Relaxed structures from a DFT study of Cl at the coincidence interface of Rh(111) with N-terminated WC-type TaN(0001)

They can include metastable forms and reference structures, such as a clean host or a free molecule. Learned potentials proposed many of the starting structures, and made any amorphous part.

A slab (ClN52Rh96Ta39), relaxed in r2SCAN with the first 42 atoms held:
188
Lattice="10.7495 0 0 -5.3747 9.3093 0 0 0 33.78" pbc="T T F"
Ta 4.554 0.231 13.391
Ta 7.436 0.96 13.391
Ta -0.397 1.681 13.361
Ta 2.486 2.393 13.37
Ta 5.363 3.092 13.391
Ta 8.27 3.801 13.37
Ta 0.41 4.53 13.402
Ta 3.281 5.257 13.361
Ta 6.184 5.95 13.358
Ta -1.655 6.654 13.361
Ta 1.222 7.397 13.37
Ta 4.126 8.129 13.358
Ta -3.707 8.822 13.358
N 9.144 0.483 14.499
N 1.273 1.152 14.492
N 4.922 4.809 14.499
N -2.947 5.472 14.492
N 2.904 6.967 14.492
N 5.784 7.633 14.461
N -2.088 8.299 14.499
N 4.104 1.91 14.599
N 7.043 2.641 14.599
N -0.821 3.291 14.59
N 2.099 4.084 14.59
N -0.048 6.216 14.59
N 0.832 9.04 14.599
Rh 7.085 0.591 16.331
Rh 4.41 0.719 16.331
Rh 3.083 2.949 16.259
Rh 5.859 2.972 16.331
Rh 8.452 3.007 16.259
Rh 0.443 7.636 16.259
Rh 9.723 0.604 16.385
Rh 1.655 0.696 16.383
Rh 0.285 2.982 16.377
Rh 1.813 5.197 16.377
Rh 4.528 5.25 16.385
Rh -0.869 5.412 16.377
Rh 7.215 5.369 16.383
Rh 3.107 7.526 16.383
Rh 5.784 7.633 16.429
Rh -2.273 7.738 16.385
N 9.09 0.481 6.506
N 1.234 1.196 6.505
N 4.129 1.912 6.512
N 7.023 2.629 6.512
N -0.833 3.346 6.51
N 2.061 4.06 6.51
N 4.956 4.776 6.507
N -2.9 5.493 6.505
N -0.005 6.209 6.511
N 2.889 6.926 6.505
N 5.783 7.641 6.499
N -2.072 8.358 6.507
N 0.822 9.074 6.512
Ta 4.544 0.234 7.523
Ta 7.437 0.954 7.522
Ta -0.419 1.671 7.517
Ta 2.474 2.383 7.52
Ta 5.368 3.099 7.522
Ta 8.264 3.819 7.52
Ta 0.408 4.532 7.526
Ta 3.301 5.247 7.517
Ta 6.196 5.965 7.511
Ta -1.657 6.68 7.517
Ta 1.237 7.396 7.52
Ta 4.129 8.114 7.511
Ta -3.726 8.829 7.511
N 9.09 0.477 9.094
N 1.241 1.191 9.093
N 4.134 1.903 9.101
N 7.023 2.618 9.101
N -0.828 3.338 9.1
N 2.061 4.053 9.1
N 4.954 4.764 9.094
N -2.897 5.48 9.093
N -0.003 6.197 9.1
N 2.886 6.918 9.093
N 5.785 7.632 9.087
N -2.065 8.348 9.094
N 0.822 9.067 9.101
Ta 4.545 0.234 10.485
Ta 7.437 0.95 10.485
Ta -0.413 1.668 10.476
Ta 2.48 2.384 10.48
Ta 5.371 3.097 10.485
Ta 8.265 3.811 10.48
Ta 0.41 4.53 10.49
Ta 3.3 5.248 10.476
Ta 6.196 5.959 10.469
Ta -1.658 6.674 10.476
Ta 1.233 7.396 10.48
Ta 4.128 8.114 10.468
Ta -3.721 8.827 10.469
N 9.09 0.48 11.883
N 1.254 1.195 11.876
N 4.136 1.909 11.909
N 7.026 2.614 11.909
N -0.822 3.335 11.899
N 2.061 4.061 11.898
N 4.952 4.764 11.883
N -2.901 5.467 11.875
N -0.01 6.194 11.899
N 2.876 6.93 11.876
N 5.784 7.633 11.864
N -2.064 8.347 11.883
N 0.817 9.068 11.909
Rh 1.728 2.214 18.543
Rh 4.44 2.218 18.528
Rh 7.142 2.2 18.527
Rh -2.256 4.549 18.543
Rh 1.76 6.834 18.544
Rh 0.4 9.176 18.526
Rh -0.959 2.197 18.553
Rh 0.413 4.529 18.565
Rh 3.113 4.511 18.552
Rh 5.818 4.529 18.558
Rh 4.452 6.844 18.571
Rh -3.614 6.877 18.571
Rh -0.926 6.883 18.552
Rh -4.983 9.184 18.571
Rh -2.29 9.215 18.557
Rh 3.08 9.161 18.558
Rh 0.403 1.429 20.742
Rh 3.104 1.425 20.74
Rh 5.787 1.428 20.734
Rh 8.465 1.435 20.735
Rh 1.752 3.75 20.726
Rh 4.444 3.746 20.733
Rh -0.941 3.76 20.735
Rh 7.126 3.752 20.741
Rh -2.272 6.087 20.741
Rh 0.416 6.088 20.735
Rh 3.099 6.082 20.742
Rh -0.923 8.414 20.735
Rh 1.754 8.415 20.741
Rh 5.789 6.078 20.752
Rh -3.617 8.415 20.753
Rh 4.435 8.413 20.755
Rh 1.755 0.661 22.944
Rh 4.438 0.66 22.948
Rh 7.129 0.653 22.943
Rh 9.822 0.658 22.948
Rh 0.42 2.988 22.94
Rh 3.093 2.989 22.935
Rh 5.784 2.983 22.948
Rh 8.481 2.98 22.949
Rh -0.928 5.306 22.948
Rh 1.753 5.3 22.941
Rh 4.439 5.309 22.943
Rh 7.133 5.307 22.945
Rh -2.275 7.635 22.943
Rh 0.411 7.631 22.948
Rh 3.095 7.63 22.95
Rh 5.786 7.637 22.947
Rh 1.757 2.209 25.118
Rh 7.129 2.202 25.121
Rh -2.278 4.53 25.122
Rh 0.411 4.533 25.119
Rh 3.098 4.535 25.118
Rh 5.786 4.531 25.119
Rh -3.619 6.859 25.12
Rh -0.933 6.862 25.121
Rh 4.439 6.863 25.121
Rh -4.965 9.19 25.121
Rh -2.274 9.189 25.12
Rh 0.411 9.191 25.121
Rh 3.094 9.191 25.121
Rh -0.949 2.196 25.157
Rh 4.459 2.198 25.157
Rh 1.752 6.882 25.158
Rh 0.428 1.431 27.276
Rh 3.087 1.434 27.275
Rh 5.747 1.456 27.316
Rh 8.518 1.455 27.314
Rh -0.922 3.77 27.278
Rh 1.756 3.758 27.272
Rh 4.436 3.77 27.275
Rh 7.133 3.796 27.269
Rh -2.272 6.085 27.275
Rh 0.409 6.071 27.276
Rh 3.107 6.073 27.277
Rh 5.789 6.086 27.273
Rh -3.617 8.412 27.273
Rh -0.96 8.394 27.268
Rh 1.758 8.363 27.315
Rh 4.478 8.394 27.267
Cl 7.126 0.655 29.15

A slab (ClN52Rh96Ta39), relaxed in r2SCAN with the first 42 atoms held:
188
Lattice="10.7495 0 0 -5.3747 9.3093 0 0 0 33.78" pbc="T T F"
Ta 4.554 0.231 13.391
Ta 7.436 0.96 13.391
Ta -0.397 1.681 13.361
Ta 2.486 2.393 13.37
Ta 5.363 3.092 13.391
Ta 8.27 3.801 13.37
Ta 0.41 4.53 13.402
Ta 3.281 5.257 13.361
Ta 6.184 5.95 13.358
Ta -1.655 6.654 13.361
Ta 1.222 7.397 13.37
Ta 4.126 8.129 13.358
Ta -3.707 8.822 13.358
N 9.144 0.483 14.499
N 1.273 1.152 14.492
N 4.922 4.809 14.499
N -2.947 5.472 14.492
N 2.904 6.967 14.492
N 5.784 7.633 14.461
N -2.088 8.299 14.499
N 4.104 1.91 14.599
N 7.043 2.641 14.599
N -0.821 3.291 14.59
N 2.099 4.084 14.59
N -0.048 6.216 14.59
N 0.832 9.04 14.599
Rh 7.085 0.591 16.331
Rh 4.41 0.719 16.331
Rh 3.083 2.949 16.259
Rh 5.859 2.972 16.331
Rh 8.452 3.007 16.259
Rh 0.443 7.636 16.259
Rh 9.723 0.604 16.385
Rh 1.655 0.696 16.383
Rh 0.285 2.982 16.377
Rh 1.813 5.197 16.377
Rh 4.528 5.25 16.385
Rh -0.869 5.412 16.377
Rh 7.215 5.369 16.383
Rh 3.107 7.526 16.383
Rh 5.784 7.633 16.429
Rh -2.273 7.738 16.385
N 9.09 0.481 6.506
N 1.235 1.196 6.505
N 4.129 1.912 6.512
N 7.023 2.629 6.512
N -0.832 3.346 6.51
N 2.061 4.06 6.51
N 4.956 4.776 6.506
N -2.899 5.493 6.505
N -0.004 6.209 6.51
N 2.889 6.925 6.505
N 5.783 7.641 6.499
N -2.072 8.358 6.506
N 0.822 9.074 6.512
Ta 4.545 0.234 7.522
Ta 7.437 0.954 7.522
Ta -0.419 1.67 7.517
Ta 2.474 2.383 7.52
Ta 5.368 3.099 7.522
Ta 8.264 3.819 7.52
Ta 0.409 4.532 7.526
Ta 3.301 5.247 7.517
Ta 6.196 5.965 7.511
Ta -1.656 6.68 7.517
Ta 1.237 7.396 7.52
Ta 4.13 8.114 7.511
Ta -3.725 8.829 7.511
N 9.09 0.476 9.094
N 1.241 1.191 9.093
N 4.134 1.903 9.101
N 7.023 2.618 9.101
N -0.828 3.338 9.1
N 2.061 4.053 9.1
N 4.954 4.764 9.094
N -2.897 5.48 9.093
N -0.003 6.197 9.1
N 2.886 6.918 9.093
N 5.785 7.633 9.087
N -2.065 8.348 9.094
N 0.822 9.067 9.101
Ta 4.545 0.234 10.485
Ta 7.437 0.95 10.485
Ta -0.413 1.668 10.476
Ta 2.48 2.384 10.48
Ta 5.371 3.097 10.485
Ta 8.266 3.811 10.48
Ta 0.41 4.53 10.49
Ta 3.3 5.248 10.476
Ta 6.196 5.959 10.469
Ta -1.657 6.674 10.476
Ta 1.233 7.396 10.48
Ta 4.129 8.114 10.468
Ta -3.721 8.827 10.468
N 9.09 0.48 11.883
N 1.254 1.194 11.875
N 4.136 1.909 11.909
N 7.026 2.614 11.909
N -0.822 3.335 11.899
N 2.061 4.061 11.899
N 4.952 4.764 11.883
N -2.901 5.467 11.876
N -0.01 6.194 11.899
N 2.876 6.93 11.876
N 5.785 7.633 11.864
N -2.064 8.347 11.883
N 0.817 9.068 11.909
Rh 1.728 2.208 18.543
Rh 4.437 2.214 18.527
Rh 7.141 2.194 18.527
Rh -2.257 4.546 18.545
Rh 1.759 6.828 18.542
Rh 0.398 9.172 18.527
Rh -0.96 2.194 18.551
Rh 0.408 4.528 18.567
Rh 3.115 4.508 18.553
Rh 5.815 4.524 18.558
Rh 4.452 6.839 18.57
Rh -3.615 6.872 18.571
Rh -0.928 6.878 18.555
Rh -4.985 9.18 18.57
Rh -2.292 9.211 18.558
Rh 3.078 9.155 18.556
Rh 0.404 1.424 20.741
Rh 3.099 1.421 20.743
Rh 5.782 1.422 20.735
Rh 8.463 1.426 20.732
Rh 1.753 3.741 20.734
Rh 4.438 3.739 20.736
Rh 7.121 3.744 20.739
Rh -0.94 3.753 20.734
Rh -2.275 6.08 20.74
Rh 0.416 6.078 20.734
Rh 3.098 6.07 20.741
Rh -0.927 8.41 20.733
Rh 1.752 8.409 20.739
Rh 5.784 6.07 20.752
Rh -3.62 8.41 20.753
Rh 4.434 8.405 20.751
Rh 4.439 0.64 22.947
Rh 7.125 0.642 22.947
Rh 9.816 0.645 22.942
Rh 0.407 2.975 22.945
Rh 3.092 2.977 22.948
Rh 5.79 2.974 22.946
Rh 8.476 2.97 22.939
Rh 1.748 5.3 22.945
Rh 4.439 5.299 22.948
Rh 7.133 5.299 22.941
Rh -2.279 7.622 22.939
Rh 0.406 7.621 22.94
Rh 3.093 7.623 22.943
Rh 5.784 7.625 22.945
Rh 1.752 0.647 22.951
Rh -0.933 5.297 22.957
Rh -0.937 2.191 25.121
Rh 1.762 2.188 25.14
Rh 4.441 2.195 25.108
Rh 7.117 2.185 25.137
Rh -2.286 4.514 25.117
Rh 0.413 4.518 25.119
Rh 3.105 4.518 25.139
Rh 5.772 4.515 25.137
Rh -3.625 6.848 25.12
Rh 4.437 6.849 25.119
Rh -0.938 6.856 25.117
Rh 1.75 6.851 25.121
Rh -4.967 9.177 25.119
Rh -2.28 9.188 25.138
Rh 0.407 9.188 25.139
Rh 3.093 9.177 25.119
Rh 0.399 1.416 27.274
Rh 3.078 1.406 27.327
Rh 5.805 1.406 27.325
Rh 8.485 1.415 27.273
Rh -0.933 3.746 27.272
Rh 1.724 3.762 27.267
Rh 4.441 3.768 27.324
Rh 7.159 3.762 27.265
Rh -2.277 6.072 27.27
Rh 0.41 6.071 27.273
Rh 3.094 6.084 27.273
Rh 5.789 6.085 27.273
Rh -3.629 8.389 27.273
Rh -0.933 8.365 27.265
Rh 1.762 8.389 27.275
Rh 4.442 8.399 27.273
Cl 4.442 2.189 29.199

A slab (ClN52Rh95Ta39), relaxed in r2SCAN with the first 42 atoms held:
187
Lattice="10.7495 0 0 -5.3747 9.3093 0 0 0 33.78" pbc="T T F"
Ta 4.554 0.231 13.391
Ta 7.436 0.96 13.391
Ta -0.397 1.681 13.361
Ta 2.486 2.393 13.37
Ta 5.363 3.092 13.391
Ta 8.27 3.801 13.37
Ta 0.41 4.53 13.402
Ta 3.281 5.257 13.361
Ta 6.184 5.95 13.358
Ta -1.655 6.654 13.361
Ta 1.222 7.397 13.37
Ta 4.126 8.129 13.358
Ta -3.707 8.822 13.358
N 9.144 0.483 14.499
N 1.273 1.152 14.492
N 4.922 4.809 14.499
N -2.947 5.472 14.492
N 2.904 6.967 14.492
N 5.784 7.633 14.461
N -2.088 8.299 14.499
N 4.104 1.91 14.599
N 7.043 2.641 14.599
N -0.821 3.291 14.59
N 2.099 4.084 14.59
N -0.048 6.216 14.59
N 0.832 9.04 14.599
Rh 7.085 0.591 16.331
Rh 4.41 0.719 16.331
Rh 3.083 2.949 16.259
Rh 5.859 2.972 16.331
Rh 8.452 3.007 16.259
Rh 0.443 7.636 16.259
Rh 9.723 0.604 16.385
Rh 1.655 0.696 16.383
Rh 0.285 2.982 16.377
Rh 1.813 5.197 16.377
Rh 4.528 5.25 16.385
Rh -0.869 5.412 16.377
Rh 7.215 5.369 16.383
Rh 3.107 7.526 16.383
Rh 5.784 7.633 16.429
Rh -2.273 7.738 16.385
N 9.09 0.481 6.506
N 1.235 1.196 6.505
N 4.129 1.912 6.512
N 7.023 2.629 6.512
N -0.832 3.346 6.51
N 2.061 4.061 6.51
N 4.956 4.776 6.506
N -2.899 5.494 6.505
N -0.004 6.209 6.511
N 2.889 6.926 6.505
N 5.783 7.641 6.499
N -2.072 8.358 6.506
N 0.822 9.074 6.512
Ta 4.545 0.235 7.522
Ta 7.437 0.954 7.522
Ta -0.419 1.671 7.517
Ta 2.474 2.383 7.52
Ta 5.368 3.099 7.522
Ta 8.264 3.819 7.52
Ta 0.409 4.532 7.526
Ta 3.301 5.247 7.517
Ta 6.196 5.965 7.511
Ta -1.657 6.68 7.517
Ta 1.237 7.396 7.52
Ta 4.13 8.114 7.511
Ta -3.726 8.829 7.511
N 9.09 0.477 9.094
N 1.241 1.191 9.093
N 4.134 1.904 9.101
N 7.023 2.618 9.101
N -0.828 3.338 9.1
N 2.061 4.053 9.1
N 4.954 4.764 9.094
N -2.897 5.48 9.093
N -0.003 6.198 9.1
N 2.886 6.918 9.093
N 5.785 7.633 9.087
N -2.065 8.348 9.094
N 0.822 9.067 9.101
Ta 4.545 0.234 10.485
Ta 7.437 0.951 10.485
Ta -0.413 1.668 10.476
Ta 2.48 2.384 10.48
Ta 5.371 3.097 10.485
Ta 8.266 3.811 10.48
Ta 0.41 4.53 10.49
Ta 3.3 5.249 10.476
Ta 6.196 5.959 10.468
Ta -1.657 6.674 10.476
Ta 1.233 7.396 10.48
Ta 4.129 8.114 10.468
Ta -3.72 8.827 10.468
N 9.09 0.48 11.883
N 1.254 1.195 11.875
N 4.136 1.909 11.909
N 7.026 2.615 11.909
N -0.822 3.335 11.899
N 2.061 4.061 11.899
N 4.952 4.764 11.883
N -2.901 5.467 11.876
N -0.01 6.194 11.899
N 2.876 6.93 11.876
N 5.784 7.633 11.864
N -2.064 8.347 11.883
N 0.817 9.068 11.909
Rh 1.727 2.211 18.542
Rh 4.44 2.219 18.53
Rh 7.141 2.2 18.54
Rh -2.259 4.549 18.544
Rh 1.759 6.832 18.54
Rh 0.4 9.177 18.527
Rh -0.96 2.198 18.552
Rh 0.41 4.531 18.561
Rh 3.115 4.511 18.551
Rh 5.816 4.526 18.561
Rh 4.453 6.842 18.569
Rh -3.614 6.877 18.57
Rh -0.927 6.884 18.55
Rh -4.984 9.183 18.57
Rh -2.291 9.215 18.556
Rh 3.079 9.159 18.558
Rh 0.407 1.429 20.742
Rh 3.096 1.424 20.737
Rh 5.78 1.423 20.742
Rh 8.472 1.431 20.739
Rh 1.749 3.748 20.732
Rh 4.438 3.748 20.73
Rh -0.936 3.759 20.732
Rh 7.127 3.757 20.749
Rh -2.271 6.09 20.739
Rh 0.417 6.083 20.731
Rh 3.098 6.08 20.739
Rh 5.788 6.083 20.75
Rh -0.928 8.41 20.73
Rh 1.755 8.412 20.737
Rh -3.619 8.416 20.76
Rh 4.439 8.411 20.753
Rh 7.124 0.648 22.943
Rh 4.44 0.656 22.935
Rh 9.81 0.658 22.938
Rh 3.104 2.984 22.933
Rh 8.475 2.983 22.945
Rh -0.933 5.306 22.944
Rh 1.755 5.306 22.945
Rh 4.444 5.303 22.933
Rh 7.132 5.305 22.937
Rh -2.282 7.636 22.948
Rh 0.406 7.634 22.938
Rh 3.098 7.631 22.946
Rh 1.754 0.655 22.955
Rh 0.415 2.98 22.951
Rh 5.788 2.981 22.957
Rh 5.786 7.634 22.957
Rh -0.921 2.192 25.128
Rh 1.747 2.187 25.14
Rh 4.435 2.197 25.113
Rh 7.139 2.195 25.119
Rh -2.281 4.534 25.111
Rh 0.411 4.531 25.114
Rh 3.099 4.532 25.114
Rh 5.789 4.541 25.112
Rh -0.947 6.867 25.12
Rh 1.753 6.86 25.112
Rh 4.451 6.877 25.138
Rh -4.941 9.175 25.144
Rh 0.402 9.187 25.111
Rh 3.112 9.182 25.128
Rh -3.619 6.892 25.164
Rh -2.304 9.169 25.165
Rh -2.256 6.053 27.249
Rh -0.895 8.406 27.249
Rh 5.783 1.423 27.266
Rh 8.449 1.445 27.254
Rh 0.431 1.462 27.306
Rh 3.132 1.468 27.253
Rh -0.933 3.768 27.271
Rh 1.761 3.767 27.27
Rh 4.45 3.752 27.267
Rh 7.133 3.762 27.266
Rh 5.772 6.038 27.251
Rh 0.412 6.083 27.275
Rh 3.096 6.074 27.268
Rh 1.747 8.405 27.27
Rh 4.425 8.378 27.306
Cl 0.083 0.067 29.171

A slab (ClN52Rh96Ta39), relaxed in r2SCAN with the first 42 atoms held:
188
Lattice="10.7495 0 0 -5.3747 9.3093 0 0 0 33.78" pbc="T T F"
Ta 4.554 0.231 13.391
Ta 7.436 0.96 13.391
Ta -0.397 1.681 13.361
Ta 2.486 2.393 13.37
Ta 5.363 3.092 13.391
Ta 8.27 3.801 13.37
Ta 0.41 4.53 13.402
Ta 3.281 5.257 13.361
Ta 6.184 5.95 13.358
Ta -1.655 6.654 13.361
Ta 1.222 7.397 13.37
Ta 4.126 8.129 13.358
Ta -3.707 8.822 13.358
N 9.144 0.483 14.499
N 1.273 1.152 14.492
N 4.922 4.809 14.499
N -2.947 5.472 14.492
N 2.904 6.967 14.492
N 5.784 7.633 14.461
N -2.088 8.299 14.499
N 4.104 1.91 14.599
N 7.043 2.641 14.599
N -0.821 3.291 14.59
N 2.099 4.084 14.59
N -0.048 6.216 14.59
N 0.832 9.04 14.599
Rh 7.085 0.591 16.331
Rh 4.41 0.719 16.331
Rh 3.083 2.949 16.259
Rh 5.859 2.972 16.331
Rh 8.452 3.007 16.259
Rh 0.443 7.636 16.259
Rh 9.723 0.604 16.385
Rh 1.655 0.696 16.383
Rh 0.285 2.982 16.377
Rh 1.813 5.197 16.377
Rh 4.528 5.25 16.385
Rh -0.869 5.412 16.377
Rh 7.215 5.369 16.383
Rh 3.107 7.526 16.383
Rh 5.784 7.633 16.429
Rh -2.273 7.738 16.385
Cl 4.129 1.906 4.681
N 4.13 1.906 6.393
N 9.125 0.468 6.497
N 1.293 1.156 6.498
N 6.993 2.595 6.507
N -0.838 3.332 6.524
N 2.101 4.044 6.506
N 4.893 4.738 6.499
N -2.907 5.5 6.517
N 0.007 6.204 6.522
N 2.879 6.955 6.494
N 5.757 7.611 6.488
N -2.083 8.391 6.501
N 0.826 9.138 6.505
Ta 7.486 0.951 7.497
Ta -0.387 1.692 7.527
Ta 8.248 3.823 7.534
Ta 0.412 4.514 7.538
Ta 3.279 5.29 7.491
Ta 6.201 5.924 7.522
Ta -1.642 6.688 7.532
Ta 1.201 7.409 7.529
Ta 4.13 8.112 7.497
Ta -3.751 8.786 7.483
Ta 4.559 0.172 7.555
Ta 2.415 2.399 7.554
Ta 5.413 3.143 7.555
N 4.132 1.905 9.001
N 9.083 0.481 9.094
N 1.221 1.213 9.1
N 7.032 2.637 9.105
N -0.828 3.341 9.112
N 2.041 4.052 9.106
N 4.982 4.77 9.101
N -2.894 5.478 9.105
N -0.006 6.197 9.112
N 2.887 6.91 9.092
N 5.793 7.637 9.086
N -2.054 8.332 9.1
N 0.813 9.042 9.107
Ta 4.545 0.233 10.479
Ta 7.433 0.95 10.478
Ta -0.418 1.669 10.481
Ta 2.479 2.385 10.474
Ta 5.372 3.097 10.479
Ta 8.267 3.812 10.488
Ta 0.408 4.531 10.497
Ta 3.303 5.245 10.469
Ta 6.2 5.962 10.473
Ta -1.657 6.673 10.483
Ta 1.234 7.392 10.485
Ta 4.129 8.114 10.464
Ta -3.719 8.831 10.461
N 9.086 0.478 11.882
N 1.256 1.196 11.874
N 4.136 1.909 11.905
N 7.022 2.613 11.908
N -0.821 3.334 11.903
N 2.064 4.059 11.897
N 4.953 4.762 11.881
N -2.903 5.467 11.88
N -0.009 6.195 11.903
N 2.88 6.927 11.874
N 5.785 7.638 11.863
N -2.063 8.351 11.882
N 0.814 9.069 11.907
Rh 1.729 2.211 18.543
Rh 4.438 2.218 18.527
Rh 7.142 2.199 18.527
Rh -2.258 4.549 18.543
Rh 1.76 6.832 18.543
Rh 0.4 9.175 18.527
Rh -0.958 2.198 18.552
Rh 0.41 4.531 18.564
Rh 3.115 4.512 18.553
Rh 5.816 4.529 18.558
Rh 4.453 6.843 18.571
Rh -3.614 6.876 18.572
Rh -0.927 6.883 18.553
Rh -4.983 9.183 18.571
Rh -2.29 9.214 18.558
Rh 3.08 9.16 18.557
Rh 0.405 1.432 20.742
Rh 3.101 1.428 20.74
Rh 5.785 1.428 20.732
Rh 8.466 1.435 20.733
Rh 1.751 3.749 20.735
Rh 4.44 3.747 20.733
Rh -0.937 3.761 20.735
Rh 7.127 3.753 20.739
Rh -2.271 6.086 20.742
Rh 0.417 6.084 20.735
Rh 3.098 6.077 20.741
Rh -0.925 8.413 20.733
Rh 1.753 8.414 20.739
Rh 5.788 6.078 20.753
Rh -3.617 8.415 20.753
Rh 4.436 8.412 20.753
Rh 1.754 0.657 22.947
Rh 4.441 0.655 22.943
Rh 7.128 0.652 22.943
Rh 9.818 0.654 22.945
Rh 3.1 2.984 22.944
Rh 5.788 2.981 22.943
Rh 8.476 2.979 22.944
Rh 4.442 5.309 22.944
Rh 7.133 5.307 22.946
Rh -2.276 7.634 22.944
Rh 0.408 7.634 22.944
Rh 3.096 7.634 22.946
Rh 5.786 7.636 22.948
Rh 0.413 2.983 22.951
Rh -0.931 5.306 22.95
Rh 1.753 5.308 22.95
Rh -0.934 2.205 25.126
Rh 1.756 2.208 25.126
Rh 4.442 2.207 25.124
Rh 7.128 2.204 25.124
Rh -2.278 4.53 25.125
Rh 0.41 4.533 25.128
Rh 3.098 4.534 25.125
Rh 5.785 4.531 25.123
Rh -3.62 6.859 25.124
Rh -0.935 6.861 25.125
Rh 1.751 6.862 25.125
Rh 4.439 6.86 25.124
Rh -4.964 9.19 25.125
Rh -2.276 9.189 25.124
Rh 0.408 9.189 25.124
Rh 3.096 9.188 25.124
Rh 0.413 1.43 27.278
Rh 3.1 1.431 27.277
Rh 5.788 1.43 27.278
Rh 8.476 1.431 27.277
Rh -0.93 3.759 27.279
Rh 1.756 3.758 27.28
Rh 4.444 3.758 27.277
Rh 7.133 3.758 27.277
Rh -2.274 6.085 27.278
Rh 0.414 6.084 27.28
Rh 3.101 6.085 27.278
Rh 5.788 6.086 27.276
Rh -3.618 8.412 27.276
Rh -0.929 8.412 27.277
Rh 1.758 8.411 27.277
Rh 4.445 8.412 27.276
